Relaxed surfaces of Ni2FeSbO6 (R3)

Miller indices refer to the conventional cell with roughly a = 5.1 Å, c = 13.8 Å. A slab's termination, or an adsorbate's site, needn't be the most stable one. Unless it was free, the lattice is the bulk crystal's, which may come from another functional.

A (0001) slab (3 Fe, 6 Ni, 18 O and 3 Sb atoms, net moment 3 μB), relaxed in r2SCAN+U with the first 10 atoms held:
30
Lattice="5.1322 0 0 -2.5661 4.4446 0 0 0 27.6165" pbc="T T F"
Ni 0 2.963 11.763
O 3.564 0.055 12.664
O 0.831 1.331 12.664
O 3.303 3.059 12.664
Sb 2.566 1.482 13.569
Fe 0 0 14.101
O 1.776 0.163 14.909
O 4.103 1.457 14.909
O 1.819 2.825 14.909
Ni 0 2.963 15.853
Ni 0 0 7.575
O 3.306 0.034 8.02
O 0.943 1.565 8.02
O 3.45 2.846 8.02
Sb 0 2.963 8.999
Fe 2.566 1.482 9.304
O -0.824 1.633 10.274
O 1.564 2.914 10.274
O -0.74 4.342 10.274
Ni 0 0 11.226
Ni 2.566 1.482 16.384
O 0.737 1.548 17.298
O -1.594 3.032 17.298
O 0.857 4.309 17.298
Sb 0 0 18.29
Fe 0 2.963 18.634
O -0.75 1.4 19.515
O 1.729 3.095 19.515
O -0.979 4.394 19.515
Ni 2.566 1.482 19.949

A (10-17) slab (6 Fe, 12 Ni, 36 O and 6 Sb atoms, net moment 6 μB), relaxed in r2SCAN+U with the first 24 atoms held:
60
Lattice="5.1322 0 0 -2.5661 11.3545 0 0 0 25.9489" pbc="T T F"
Ni 0 1.678 11.093
O 3.398 5.106 11.051
Ni 2.566 3.248 11.209
O 1.776 11.147 11.286
O 0.998 6.272 11.57
O 1.819 1.419 12.012
Sb 2.566 9.397 11.972
Fe 0 10.966 12.09
O 3.303 7.587 12.157
O 4.103 2.67 12.569
Ni 2.566 5.738 12.902
O 0.831 9.166 12.86
Ni 0 7.308 13.019
O 1.776 3.852 13.096
O -1.568 10.331 13.38
Sb 2.566 2.102 13.782
O -0.747 5.479 13.821
Fe 0 3.671 13.9
O 3.303 0.292 13.966
O 1.537 6.729 14.379
O 0.831 1.871 14.67
Ni 0 9.797 14.712
Ni 0 0.013 14.829
O -0.79 7.911 14.905
O 4.075 1.657 7.22
O 1.731 2.86 7.678
Ni 2.523 4.556 7.972
Sb 2.645 1.183 8.397
Fe -0.032 2.727 8.432
O -0.776 4.532 8.397
O 0.634 10.665 8.568
O 1.605 5.863 8.973
O 0.848 0.917 9.142
O -0.796 7.139 9.527
Ni -0.002 8.923 9.479
Ni 2.437 10.587 9.459
O 3.559 2.135 9.82
Sb 0.002 5.36 10.081
O 1.844 8.734 10.133
O 0.741 3.516 10.307
Fe 2.582 6.872 10.338
O -1.066 9.988 10.723
O 3.6 3.04 15.161
Sb -0.011 6.174 15.588
O 1.834 9.554 15.642
O 0.734 4.349 15.815
Fe 2.568 7.697 15.908
O -1.01 10.881 16.099
Ni 0.178 2.431 16.471
Ni 2.574 4.051 16.544
O 3.419 5.844 16.459
O 4.33 0.727 16.727
O 0.934 7.107 17.014
O 1.923 2.396 17.337
Sb 2.611 10.357 17.415
Fe 2.477 0.593 17.537
O -1.787 8.53 17.584
Ni 0.048 8.46 18.049
O 0.914 10.106 18.291
O -1.461 11.286 18.692
